Relaxed structures from a DFT study of an In dangling bond (backed by two As and one O) near the interface of Al2O3 on In-terminated InAs(001)

They can include metastable forms and reference structures, such as a clean host or a free molecule. Learned potentials proposed many of the starting structures, and made any amorphous part.

A reaction's end (Al62As40H3In48O104, net moment 1 μB), relaxed in r2SCAN:
257
Lattice="12.2171 0 0 0 12.2171 0 -0.1269 -0.2775 28.9809" pbc="T T T"
In 3.302 5.433 0.007
O 10.127 10.039 0
In 2.691 0.209 0.321
In 11.975 9.121 0.433
In 6.14 2.923 0.512
In 6.287 8.772 0.511
In 9.203 11.885 0.61
In 8.865 6.383 1.07
As 1.397 4.181 1.419
As 4.443 7.314 1.628
As 1.488 10.597 1.776
As 10.736 1.342 1.89
As 4.422 1.487 1.864
As 7.415 10.614 1.985
As 7.512 4.485 2.113
As 10.806 7.559 2.192
In 3.011 8.96 3.215
In 2.872 3.017 3.325
In 0.141 5.758 3.283
In 9.189 2.905 3.405
In 0.035 12.072 3.436
In 5.892 6.038 3.484
In 9.07 9.132 3.478
In 5.908 12.155 3.454
As 1.523 7.444 4.817
As 1.497 1.43 4.932
As 7.563 1.413 4.886
As 4.41 4.449 4.943
As 10.713 4.431 4.894
As 7.529 7.542 4.919
As 4.449 10.494 4.867
As 10.659 10.6 4.957
In 6.02 2.928 6.417
In 9.104 5.97 6.365
In 12.172 8.95 6.377
In 2.991 12.063 6.422
In 12.154 2.898 6.471
In 2.972 6.015 6.5
In 6.028 9.064 6.454
In 9.075 12.107 6.453
As 4.522 1.37 7.945
As 7.566 4.464 7.91
As 10.613 7.465 7.929
As 1.442 10.533 7.906
As 10.596 1.407 7.978
As 1.442 4.444 7.984
As 4.554 7.511 7.99
As 7.552 10.58 7.984
In 3.028 9.089 9.444
In 12.129 12.051 9.439
In 2.98 2.894 9.466
In 9.059 2.949 9.477
In 6.062 5.946 9.511
In 12.079 5.913 9.503
In 9.081 8.997 9.457
In 6.043 12.113 9.535
As 1.5 7.478 10.847
As 1.416 1.377 10.978
As 7.559 1.46 11.049
As 4.532 4.368 11.002
As 7.586 7.474 11.03
As 10.613 10.539 10.96
As 4.488 10.609 11.045
As 10.566 4.391 11.09
In 2.959 5.947 12.399
In 0.029 9.006 12.355
In 9.11 -0.119 12.481
In 6.018 9.008 12.508
In 2.962 -0.038 12.563
In 12.095 2.805 12.579
In 9.102 5.986 12.628
In 6.015 2.91 12.659
As 4.385 7.496 13.923
As 10.834 7.505 13.904
As 7.492 10.658 13.939
As 1.44 4.425 13.97
As 1.41 10.573 13.973
As 10.653 1.221 14.199
As 4.46 1.384 14.225
As 7.465 4.532 14.208
In 9.209 9.152 15.156
In 8.773 2.588 15.376
In 3.184 3.284 15.524
In 0.003 5.94 15.521
In 2.927 9.134 15.515
In 5.73 5.993 15.645
H 8.228 7.713 15.653
In 12.004 11.664 15.723
In 5.887 11.871 15.718
O 7.197 1.324 16.011
O 4.726 10.084 16.133
O 10.996 9.893 16.266
O 4.005 5.003 16.516
O 10.871 5.11 16.733
O 6.372 7.537 16.943
O 1.378 6.698 16.994
O 1.18 0.067 17.225
O 3.759 7.697 17.157
Al 5.15 8.757 17.223
O 2.379 2.61 17.337
O 8.288 9.809 17.264
O 8.926 2.666 17.427
O 1.737 9.623 17.479
Al 3.024 6.089 17.578
O 9.737 7.724 17.595
Al 7.946 8.067 17.576
Al 9.782 5.945 17.725
Al 7.249 1.354 17.777
O 11.453 1.78 17.796
O 8.132 5.336 17.813
O 6.001 0.074 17.948
Al 0.922 1.677 17.923
Al 10.734 9.188 17.852
Al 1.327 8.067 18.126
Al 1.847 11.138 18.385
O 8.65 0.46 18.45
Al 8.658 10.952 18.527
Al 8.2 3.78 18.569
O 5.695 9.621 18.614
Al 9.973 1.753 18.707
O 6.71 2.788 18.736
O 10.419 10.659 18.8
O 11.994 8.454 18.914
O 3.412 11.47 18.94
Al 2.928 3.131 18.957
O 2.602 4.87 18.954
Al 5.09 11.234 18.997
O 2.404 7.354 19.323
O 7.568 7.706 19.316
O 5.499 5.127 19.433
O 10.011 5.884 19.468
O 1.589 2.119 19.59
O 9.191 3.045 19.864
Al 6.368 6.506 19.882
O 0.771 11.521 19.879
Al 5.781 3.541 20.047
O 8.028 10.225 19.958
O 4.218 2.637 20.089
Al 11.18 11.513 20.147
Al 6.564 9.16 20.196
O 10.601 0.938 20.307
O 0.22 6.177 20.34
Al 1.935 5.702 20.418
O 5.263 7.822 20.356
O 11.539 3.393 20.466
Al 11.118 5.038 20.519
Al 3.552 7.912 20.54
Al 11.635 7.822 20.564
Al 9.053 6.625 20.813
O 5.54 10.787 20.772
Al 0.824 2.795 21.025
O 9.891 8.165 20.953
O 7.455 6.075 21.233
O 2.973 9.416 21.244
Al 1.53 -0.065 21.407
Al 10.084 2.398 21.357
Al 8.924 9.737 21.428
O 3.091 6.511 21.502
O 10.603 10.538 21.523
O 3.286 0.084 21.629
Al 4.216 1.644 21.64
O 6.679 3.584 21.578
O 1.709 4.226 21.566
O 5.915 1.084 21.659
O 10.104 5.532 21.858
O 7.349 8.81 21.934
Al 4.082 10.652 21.929
O 0.298 8.273 21.968
O 0.826 1.398 22.092
Al 6.591 11.734 22.238
O 8.76 1.681 22.347
O 8.272 11.168 22.351
Al 1.658 9.332 22.518
O 0.845 10.931 22.467
Al 7.064 2.175 22.601
Al 7.081 5.151 22.7
O 3.828 2.701 22.939
O 10.981 2.973 22.914
O 5.278 5.176 22.995
Al 4.03 6.414 22.962
Al 11.418 10.767 23.094
O 4.821 7.926 23.176
O 5.359 10.934 23.178
Al 1.49 4.577 23.342
Al 8.976 0.207 23.443
O 0.116 5.612 23.406
Al 6.536 8.166 23.383
O 10.849 0.219 23.501
O 8.458 4.346 23.498
Al 12.07 1.694 23.629
Al 10.43 4.969 23.565
O 3.014 10.391 23.607
O 7.151 0.583 23.788
Al 0.002 7.431 23.776
Al 4.79 3.739 23.91
O 1.78 8.223 23.856
O 2.832 5.57 24.03
O 7.239 6.63 23.963
O 6.347 2.861 24.188
O 11.488 9.368 24.167
O 1.067 3.136 24.262
O 10.447 6.738 24.279
Al 4.261 11.318 24.45
O 6.589 9.086 24.969
O 8.943 11.352 24.951
O 4.499 0.696 25.06
Al 8.337 3.624 25.094
Al 2.69 9.167 25.064
O 0.671 0.868 25.195
Al 6.495 1.283 25.332
O 10.076 4.139 25.301
O 4.506 4.533 25.542
Al 7.503 10.477 25.535
Al 3.382 5.943 25.712
Al 7.341 6.412 25.747
O 0.322 7.485 25.68
Al 1.327 2.429 25.849
O 3.582 7.741 25.781
O 4.224 10.157 25.785
O 8.184 2.013 25.887
Al 11.993 9.265 25.886
Al 10.486 6.908 26.011
O 1.446 10.12 26.003
O 7.28 4.631 26.149
Al 5.221 8.435 26.174
O 6.464 11.744 26.225
O 11.403 10.912 26.402
Al 0.705 11.763 26.39
O 5.88 6.876 26.549
O 8.779 7.056 26.532
Al 9.726 11.193 26.544
Al 4.108 1.403 26.631
O 5.658 2.257 26.723
O 2.775 2.405 26.725
Al 10.925 4.011 26.812
Al 5.681 4.065 26.754
O 10.737 8.446 26.941
O 8.449 9.971 26.93
O 0.148 3.05 26.975
O 2.268 5.632 27.043
O 11.374 5.695 27.091
Al 5.125 10.987 27.116
Al 0.743 6.583 27.171
Al 8.752 1.815 27.589
O 4.068 -0.012 27.746
O 9.586 0.265 27.679
O 5.531 9.405 27.719
Al 9.12 8.579 27.777
O 9.982 3.039 27.945
H 8.811 5.517 27.903
O 0.984 0.345 27.959
H 8.968 4.854 28.252
O 5.053 4.272 28.387
O 0.953 7.6 28.52
O 7.581 1.534 28.831
In 11.981 2.039 28.818
O 8.024 7.724 28.947

A reaction's end (Al62As40H3In48O104, net moment 1 μB), relaxed in r2SCAN:
257
Lattice="12.2171 0 0 0 12.2171 0 -0.1269 -0.2775 28.9809" pbc="T T T"
In 3.301 5.432 0.006
In 2.691 0.211 0.32
In 11.976 9.124 0.433
In 6.141 2.924 0.511
In 6.289 8.771 0.509
In 9.203 11.887 0.609
In 8.868 6.384 1.069
As 1.396 4.179 1.417
As 4.444 7.314 1.626
As 1.49 10.598 1.775
As 10.736 1.341 1.89
As 4.422 1.488 1.862
As 7.415 10.614 1.983
As 7.515 4.486 2.11
As 10.808 7.56 2.191
In 3.013 8.96 3.213
In 2.872 3.018 3.324
In 0.143 5.757 3.281
In 9.19 2.906 3.404
In 0.036 12.072 3.435
In 5.893 6.038 3.481
In 9.07 9.133 3.477
In 5.908 12.155 3.452
As 1.524 7.444 4.816
As 1.497 1.431 4.931
As 7.564 1.413 4.884
As 4.411 4.45 4.941
As 10.714 4.432 4.893
As 7.529 7.542 4.917
As 4.45 10.495 4.866
As 10.66 10.6 4.956
In 6.021 2.927 6.415
In 9.104 5.971 6.364
In 12.173 8.95 6.376
In 2.991 12.064 6.421
In 12.155 2.899 6.47
In 2.973 6.015 6.498
In 6.029 9.064 6.452
In 9.075 12.107 6.451
As 4.523 1.37 7.943
As 7.566 4.464 7.909
As 10.614 7.465 7.928
As 1.443 10.534 7.904
As 10.596 1.407 7.976
As 1.443 4.444 7.982
As 4.555 7.512 7.988
As 7.553 10.58 7.982
In 3.029 9.089 9.442
In 12.129 12.051 9.437
In 2.981 2.894 9.464
In 9.059 2.949 9.475
In 6.063 5.946 9.509
In 12.079 5.913 9.502
In 9.081 8.997 9.456
In 6.043 12.113 9.533
As 1.5 7.478 10.845
As 1.417 1.377 10.976
As 7.559 1.46 11.047
As 4.533 4.369 11
As 7.587 7.474 11.028
As 10.613 10.539 10.959
As 4.488 10.609 11.043
As 10.567 4.392 11.088
In 2.959 5.948 12.397
In 0.029 9.006 12.353
In 9.11 -0.119 12.48
In 6.019 9.008 12.507
In 2.962 -0.038 12.561
In 12.095 2.805 12.577
In 9.102 5.986 12.627
In 6.015 2.91 12.657
As 4.385 7.497 13.922
As 10.834 7.506 13.902
As 7.492 10.658 13.938
As 1.44 4.426 13.969
As 1.41 10.574 13.971
As 10.653 1.222 14.198
As 4.459 1.385 14.223
As 7.465 4.532 14.206
In 9.209 9.152 15.154
In 8.773 2.588 15.374
In 3.184 3.284 15.522
In 0.003 5.94 15.519
In 2.927 9.134 15.514
In 5.73 5.994 15.643
H 8.228 7.712 15.652
In 12.004 11.664 15.721
In 5.886 11.871 15.716
O 7.197 1.324 16.01
O 4.725 10.085 16.131
O 10.996 9.894 16.265
O 4.005 5.004 16.515
O 10.872 5.11 16.733
O 6.371 7.537 16.942
O 1.378 6.699 16.992
O 1.18 0.067 17.224
O 3.759 7.697 17.156
Al 5.15 8.757 17.222
O 2.379 2.611 17.335
O 8.288 9.808 17.263
O 8.926 2.667 17.425
O 1.737 9.624 17.477
Al 3.024 6.09 17.576
O 9.737 7.724 17.594
Al 7.946 8.067 17.575
Al 9.782 5.945 17.723
Al 7.248 1.354 17.776
O 11.452 1.78 17.795
O 8.131 5.336 17.81
O 5.999 0.075 17.947
Al 0.921 1.678 17.921
Al 10.734 9.188 17.851
Al 1.326 8.068 18.124
O 8.649 0.46 18.449
Al 1.846 11.138 18.384
Al 8.657 10.952 18.525
Al 8.2 3.78 18.567
O 5.696 9.622 18.613
Al 9.972 1.753 18.705
O 6.709 2.789 18.734
O 10.418 10.659 18.799
O 11.993 8.455 18.913
O 3.411 11.47 18.939
Al 2.927 3.132 18.955
O 2.601 4.871 18.953
Al 5.089 11.234 18.996
O 2.403 7.355 19.322
O 7.568 7.706 19.315
O 5.498 5.128 19.431
O 10.009 5.884 19.466
O 1.588 2.12 19.588
O 9.189 3.045 19.863
Al 6.366 6.507 19.881
O 0.771 11.521 19.878
Al 5.78 3.542 20.046
O 8.027 10.226 19.957
O 4.217 2.638 20.087
Al 11.179 11.514 20.146
Al 6.563 9.161 20.195
O 10.6 0.938 20.306
O 0.219 6.178 20.338
Al 1.933 5.703 20.416
O 5.262 7.823 20.354
O 11.537 3.394 20.464
Al 11.116 5.039 20.518
Al 3.551 7.913 20.539
Al 11.634 7.822 20.562
Al 9.052 6.626 20.81
O 5.539 10.787 20.771
Al 0.823 2.796 21.023
O 9.891 8.166 20.952
O 7.453 6.076 21.232
O 2.972 9.417 21.243
Al 1.529 -0.065 21.406
Al 10.082 2.398 21.355
Al 8.924 9.738 21.427
O 3.09 6.511 21.501
O 10.602 10.539 21.522
O 3.285 0.084 21.628
Al 4.215 1.645 21.639
O 6.678 3.584 21.576
O 1.708 4.227 21.565
O 5.914 1.085 21.657
O 10.102 5.533 21.856
O 7.349 8.811 21.932
Al 4.081 10.653 21.927
O 0.297 8.274 21.967
O 0.824 1.399 22.09
Al 6.59 11.735 22.236
O 8.759 1.682 22.345
O 8.271 11.168 22.35
Al 1.658 9.332 22.517
O 0.844 10.932 22.466
Al 7.063 2.175 22.6
Al 7.08 5.152 22.699
O 3.827 2.702 22.937
O 10.98 2.973 22.912
O 5.277 5.177 22.994
Al 4.028 6.415 22.961
Al 11.417 10.768 23.093
O 4.82 7.927 23.174
O 5.358 10.934 23.177
Al 1.488 4.578 23.34
Al 8.975 0.207 23.442
O 0.114 5.613 23.404
Al 6.535 8.166 23.382
O 10.848 0.22 23.5
O 8.458 4.347 23.496
Al 12.068 1.695 23.628
Al 10.427 4.97 23.563
O 3.013 10.391 23.605
O 7.15 0.584 23.787
Al 0 7.431 23.774
Al 4.789 3.74 23.909
O 1.78 8.223 23.855
O 2.83 5.57 24.028
O 7.237 6.63 23.962
O 6.346 2.863 24.186
O 11.487 9.368 24.166
O 1.064 3.137 24.261
O 10.446 6.738 24.278
Al 4.26 11.318 24.449
O 6.589 9.087 24.968
O 8.942 11.354 24.951
O 4.498 0.696 25.058
Al 8.336 3.624 25.093
Al 2.69 9.168 25.063
O 0.67 0.868 25.193
Al 6.494 1.284 25.331
O 10.074 4.14 25.301
O 4.505 4.534 25.54
Al 7.502 10.478 25.534
Al 3.379 5.943 25.71
Al 7.34 6.412 25.745
O 0.32 7.484 25.678
Al 1.324 2.43 25.848
O 3.582 7.74 25.779
O 4.223 10.157 25.784
O 8.183 2.013 25.886
Al 11.992 9.265 25.885
Al 10.485 6.908 26.01
O 1.446 10.12 26.002
O 7.277 4.632 26.147
Al 5.22 8.435 26.174
O 6.463 11.744 26.224
O 11.403 10.913 26.4
Al 0.705 11.763 26.389
O 8.778 7.056 26.529
Al 9.726 11.195 26.543
Al 4.106 1.404 26.629
O 5.882 6.878 26.551
O 5.656 2.257 26.721
O 2.773 2.406 26.723
Al 10.922 4.012 26.813
Al 5.679 4.065 26.752
O 10.736 8.447 26.939
O 8.449 9.973 26.929
O 0.144 3.049 26.974
O 2.266 5.632 27.042
O 11.372 5.695 27.091
Al 5.124 10.988 27.115
Al 0.741 6.584 27.17
Al 8.751 1.816 27.588
O 4.066 -0.011 27.744
O 9.588 0.268 27.678
O 5.531 9.406 27.718
Al 9.121 8.582 27.776
O 9.979 3.041 27.947
H 8.808 5.534 27.893
O 0.983 0.345 27.957
H 8.949 4.87 28.249
O 5.051 4.271 28.386
O 0.952 7.604 28.516
O 7.58 1.533 28.829
In 11.976 2.037 28.815
O 8.026 7.724 28.945
O 10.001 9.765 28.978

A reaction's end (Al62As40H3In48O104, net moment 1 μB), relaxed in r2SCAN:
257
Lattice="12.2171 0 0 0 12.2171 0 -0.1269 -0.2775 28.9809" pbc="T T T"
In 3.214 5.399 0.022
In 2.689 0.178 0.333
In 6.202 2.807 0.401
In 11.923 9.081 0.441
In 6.301 8.721 0.494
In 9.019 6.178 0.556
In 9.09 11.904 0.558
As 1.331 4.144 1.432
As 4.408 7.303 1.599
As 4.446 1.486 1.836
As 1.468 10.562 1.767
As 10.714 1.256 1.906
As 7.584 4.509 2.018
As 7.401 10.556 2.001
As 10.686 7.45 2.078
In 0.092 5.784 3.221
In 3.011 8.946 3.192
In 9.2 2.888 3.344
In 2.867 3.013 3.291
In 5.886 6.003 3.387
In 9.065 9.032 3.402
In 0.034 12.019 3.446
In 5.907 12.124 3.427
As 1.512 7.423 4.787
As 1.505 1.406 4.908
As 7.569 1.4 4.85
As 4.428 4.428 4.904
As 10.711 4.415 4.864
As 7.516 7.481 4.88
As 4.442 10.476 4.858
As 10.63 10.531 4.918
In 9.097 5.938 6.334
In 12.165 8.927 6.349
In 6.03 2.909 6.384
In 12.153 2.876 6.433
In 6.031 9.023 6.411
In 2.986 12.044 6.406
In 9.075 12.073 6.405
In 2.976 5.991 6.453
As 4.527 1.354 7.923
As 10.592 1.381 7.944
As 7.567 4.441 7.898
As 10.609 7.437 7.907
As 1.437 10.509 7.889
As 1.443 4.424 7.954
As 4.548 7.489 7.964
As 7.549 10.554 7.951
In 2.984 2.881 9.442
In 9.084 8.982 9.432
In 3.029 9.069 9.424
In 12.124 12.034 9.417
In 9.064 2.923 9.456
In 6.062 5.932 9.489
In 12.084 5.895 9.479
In 6.047 12.093 9.509
As 1.499 7.462 10.833
As 10.612 10.524 10.947
As 1.416 1.364 10.96
As 7.559 1.442 11.034
As 4.531 4.357 10.987
As 7.587 7.463 11.013
As 4.488 10.597 11.028
As 10.569 4.375 11.074
In 0.03 8.991 12.344
In 2.96 5.937 12.392
In 6.024 9.004 12.499
In 9.108 12.082 12.472
In 2.965 -0.047 12.554
In 12.104 2.799 12.571
In 6.016 2.901 12.647
In 9.107 5.979 12.616
As 4.382 7.497 13.911
As 10.835 7.501 13.902
As 7.491 10.655 13.94
As 1.44 4.424 13.973
As 1.412 10.562 13.966
As 10.651 1.217 14.189
As 4.456 1.386 14.221
As 7.464 4.529 14.198
In 9.21 9.152 15.163
In 8.774 2.589 15.379
In 3.188 3.291 15.534
In 0.008 5.946 15.533
In 2.931 9.135 15.525
In 5.731 6.009 15.642
H 8.245 7.707 15.652
In 12.012 11.666 15.72
In 5.888 11.879 15.726
O 7.196 1.332 16.014
O 4.731 10.092 16.124
O 10.999 9.901 16.266
O 4.01 5.017 16.519
O 10.891 5.128 16.766
O 6.382 7.557 16.926
O 1.389 6.717 16.995
O 3.771 7.709 17.146
O 1.172 0.079 17.227
Al 5.16 8.773 17.225
O 2.386 2.619 17.347
O 8.293 9.817 17.266
O 8.92 2.675 17.428
O 1.742 9.636 17.484
Al 3.032 6.106 17.592
O 9.741 7.736 17.608
Al 7.95 8.074 17.59
Al 7.253 1.368 17.784
O 11.454 1.804 17.802
O 8.147 5.349 17.821
Al 9.796 5.96 17.756
O 6.003 0.086 17.95
Al 0.922 1.691 17.933
Al 10.738 9.201 17.858
Al 1.332 8.08 18.136
Al 1.847 11.154 18.392
O 8.655 0.47 18.452
Al 8.662 10.961 18.531
Al 8.202 3.793 18.577
O 5.69 9.639 18.62
Al 9.975 1.766 18.716
O 6.713 2.799 18.749
O 10.426 10.673 18.803
O 11.998 8.465 18.918
O 3.413 11.498 18.93
Al 2.934 3.143 18.97
O 2.609 4.882 18.963
Al 5.089 11.253 19.008
O 2.423 7.365 19.321
O 7.553 7.725 19.318
O 5.517 5.141 19.446
O 10.018 5.899 19.5
O 1.589 2.134 19.598
O 9.199 3.06 19.866
Al 6.374 6.523 19.912
O 0.775 11.541 19.885
O 8.033 10.235 19.96
O 4.221 2.657 20.105
Al 5.789 3.555 20.068
Al 6.563 9.177 20.204
Al 11.182 11.527 20.157
O 10.604 0.952 20.314
O 0.23 6.188 20.346
Al 1.944 5.71 20.434
O 5.264 7.839 20.369
O 11.542 3.403 20.497
Al 11.131 5.05 20.55
Al 11.637 7.833 20.569
Al 3.556 7.93 20.556
O 5.541 10.81 20.779
Al 9.071 6.622 20.865
Al 0.835 2.809 21.04
O 9.893 8.172 20.972
O 2.978 9.442 21.241
O 7.462 6.094 21.261
Al 1.532 -0.043 21.419
Al 10.087 2.415 21.371
Al 8.923 9.752 21.438
O 3.096 6.526 21.515
O 10.603 10.55 21.529
O 3.288 0.11 21.634
O 6.682 3.606 21.599
O 1.723 4.236 21.578
O 5.916 1.115 21.68
Al 4.217 1.672 21.665
O 10.11 5.523 21.891
O 7.351 8.83 21.943
Al 4.083 10.676 21.945
O 0.309 8.292 21.96
O 0.825 1.419 22.111
O 8.761 1.697 22.349
O 8.271 11.191 22.35
Al 6.594 11.766 22.251
Al 1.661 9.351 22.512
O 0.846 10.95 22.471
Al 7.069 2.203 22.633
Al 7.081 5.172 22.735
O 10.971 2.996 22.949
O 3.821 2.731 22.96
O 5.278 5.195 23.023
Al 4.03 6.437 22.984
Al 11.421 10.778 23.102
O 4.825 7.951 23.177
O 5.363 10.967 23.19
Al 8.981 0.224 23.445
Al 1.509 4.586 23.363
O 0.14 5.626 23.402
Al 6.539 8.187 23.397
O 10.854 0.235 23.502
O 8.446 4.342 23.534
Al 10.443 4.954 23.603
O 3.023 10.422 23.606
Al 12.069 1.715 23.656
O 7.161 0.608 23.806
Al 0.023 7.436 23.79
O 1.812 8.234 23.834
Al 4.783 3.763 23.947
O 7.235 6.65 23.977
O 2.85 5.576 24.055
O 6.327 2.866 24.219
O 11.503 9.369 24.162
O 1.06 3.157 24.291
O 10.475 6.729 24.299
Al 4.265 11.347 24.465
O 8.951 11.367 24.947
O 6.591 9.109 24.981
O 4.497 0.728 25.081
Al 8.322 3.647 25.148
Al 2.699 9.18 25.058
O 0.65 0.899 25.227
Al 6.479 1.301 25.353
O 10.054 4.148 25.364
Al 7.506 10.504 25.541
O 4.513 4.535 25.585
Al 3.404 5.955 25.742
O 0.379 7.528 25.674
Al 7.331 6.439 25.769
O 3.586 7.758 25.784
O 4.23 10.175 25.788
O 8.149 2.028 25.937
Al 1.283 2.47 25.895
Al 12.013 9.269 25.885
Al 10.457 6.917 26.027
O 1.468 10.143 25.997
O 7.252 4.667 26.159
Al 5.218 8.459 26.187
O 6.455 11.762 26.227
O 11.424 10.909 26.373
Al 0.715 11.772 26.394
O 8.755 7.168 26.476
Al 9.757 11.21 26.532
O 5.864 6.895 26.574
Al 4.083 1.427 26.654
O 5.647 2.264 26.797
O 2.74 2.41 26.757
Al 5.676 4.097 26.837
Al 10.857 4.053 26.914
O 8.451 10.033 26.946
O 0.101 3.072 27.031
O 10.755 8.454 26.952
O 2.269 5.648 27.054
O 11.417 5.723 27.054
Al 5.123 11.001 27.127
Al 0.759 6.617 27.162
Al 8.739 1.762 27.615
O 4.047 -0.007 27.748
O 9.719 0.294 27.656
O 5.525 9.423 27.734
Al 9.109 8.614 27.762
O 0.971 0.331 27.983
O 9.977 2.955 28.007
H 9.223 5.174 28.035
O 4.915 4.258 28.423
O 0.961 7.614 28.53
H 7.365 3.769 28.665
In 11.84 1.933 28.772
O 7.616 1.192 28.852
O 8.034 7.755 28.931
O 9.988 9.796 28.971
